Relaxed surfaces of TiCr2 (P4/nmm)

Miller indices refer to the conventional cell with roughly a = 3.0 Å, c = 9.6 Å. A slab's termination, or an adsorbate's site, needn't be the most stable one. Unless it was free, the lattice is the bulk crystal's, which may come from another functional.

A (001) slab (8 Cr and 4 Ti atoms), relaxed in r2SCAN:
12
Lattice="2.9789 0 0 0 2.9789 0 0 0 32.1908" pbc="T T F"
Ti 2.234 2.234 7.406
Cr 0.745 0.745 9.03
Cr 2.234 2.234 10.483
Cr 0.745 0.745 11.992
Cr 2.234 2.234 13.426
Ti 0.745 0.745 15.112
Ti 2.234 2.234 17.077
Cr 0.745 0.745 18.764
Cr 2.234 2.234 20.198
Cr 0.745 0.745 21.708
Cr 2.234 2.234 23.161
Ti 0.745 0.745 24.788

A (001) slab (4 Cr and 2 Ti atoms), relaxed in r2SCAN:
6
Lattice="2.9789 0 0 0 2.9789 0 0 0 22.462" pbc="T T F"
Ti 2.234 2.234 7.397
Cr 0.745 0.745 9.025
Cr 2.234 2.234 10.478
Cr 0.745 0.745 11.984
Cr 2.234 2.234 13.437
Ti 0.745 0.745 15.066

A (001) slab with Cl added as an adsorbate (1 Cl, 20 Cr and 10 Ti atoms, net moment 1 μB), relaxed in r2SCAN with the first 15 atoms held:
31
Lattice="2.9789 5.9579 0 -5.9579 2.9789 0 0 0 22.462" pbc="T T F"
Ti -3.724 2.234 6.147
Ti -0.745 2.234 6.147
Ti -3.724 5.213 6.147
Ti -0.745 5.213 6.147
Ti 2.234 5.213 6.147
Cr -5.213 3.724 7.775
Cr -2.234 3.724 7.775
Cr 0.745 3.724 7.775
Cr -2.234 6.703 7.775
Cr 0.745 6.703 7.775
Cr -3.724 2.234 9.228
Cr -0.745 2.234 9.228
Cr -3.724 5.213 9.228
Cr -0.745 5.213 9.228
Cr 2.234 5.213 9.228
Cr -5.213 3.724 10.743
Cr -2.241 3.719 10.736
Cr 0.75 3.716 10.736
Cr -2.24 6.71 10.736
Cr 0.752 6.708 10.735
Cr -0.744 5.214 12.121
Cr -3.72 2.228 12.202
Cr -0.748 2.24 12.202
Cr -3.717 5.216 12.202
Cr 2.228 5.21 12.202
Ti -5.213 3.724 13.807
Ti -2.221 3.727 13.862
Ti 0.742 3.737 13.862
Ti -2.231 6.689 13.863
Ti 0.732 6.7 13.863
Cl -0.743 5.212 15.567

A (001) slab with OH added as an adsorbate (20 Cr, 1 H, 1 O and 10 Ti atoms, net moment 1 μB), relaxed in r2SCAN with the first 15 atoms held:
32
Lattice="2.9789 5.9579 0 -5.9579 2.9789 0 0 0 22.462" pbc="T T F"
Ti -3.724 2.234 6.147
Ti -0.745 2.234 6.147
Ti -3.724 5.213 6.147
Ti -0.745 5.213 6.147
Ti 2.234 5.213 6.147
Cr -5.213 3.724 7.775
Cr -2.234 3.724 7.775
Cr 0.745 3.724 7.775
Cr -2.234 6.703 7.775
Cr 0.745 6.703 7.775
Cr -3.724 2.234 9.228
Cr -0.745 2.234 9.228
Cr -3.724 5.213 9.228
Cr -0.745 5.213 9.228
Cr 2.234 5.213 9.228
Cr -5.222 3.734 10.734
Cr -2.224 3.733 10.734
Cr -2.244 6.694 10.734
Cr 0.754 6.692 10.734
Cr 0.745 3.724 10.75
Cr -3.724 2.234 12.076
Cr -0.749 2.231 12.212
Cr -3.72 5.209 12.212
Cr -0.748 5.218 12.212
Cr 2.239 5.217 12.212
Ti 0.745 3.724 13.835
Ti -5.188 3.682 13.863
Ti -2.276 3.699 13.863
Ti -2.192 6.727 13.863
Ti 0.72 6.744 13.863
O -3.724 2.234 15.004
H -3.724 2.234 15.973

A (001) slab with OH added as an adsorbate (20 Cr, 1 H, 1 O and 10 Ti atoms, net moment 0.6 μB), relaxed in r2SCAN with the first 15 atoms held:
32
Lattice="2.9789 5.9579 0 -5.9579 2.9789 0 0 0 22.462" pbc="T T F"
Ti -3.724 2.234 6.147
Ti -0.745 2.234 6.147
Ti -3.724 5.213 6.147
Ti -0.745 5.213 6.147
Ti 2.234 5.213 6.147
Cr -5.213 3.724 7.775
Cr -2.234 3.724 7.775
Cr 0.745 3.724 7.775
Cr -2.234 6.703 7.775
Cr 0.745 6.703 7.775
Cr -3.724 2.234 9.228
Cr -0.745 2.234 9.228
Cr -3.724 5.213 9.228
Cr -0.745 5.213 9.228
Cr 2.234 5.213 9.228
Cr -5.212 3.72 10.74
Cr -2.236 3.725 10.733
Cr 0.745 3.723 10.727
Cr -2.232 6.703 10.732
Cr 0.742 6.704 10.74
Cr -3.721 2.236 12.203
Cr -0.745 2.232 12.178
Cr -3.73 5.201 12.183
Cr -0.739 5.221 12.182
Cr 2.234 5.215 12.175
Ti 0.755 3.729 13.758
Ti -2.25 3.752 13.794
Ti -2.222 6.685 13.778
Ti -5.302 3.712 13.908
Ti 0.817 6.707 13.902
O -0.757 0.883 15.391
H 2.223 6.2 16.11
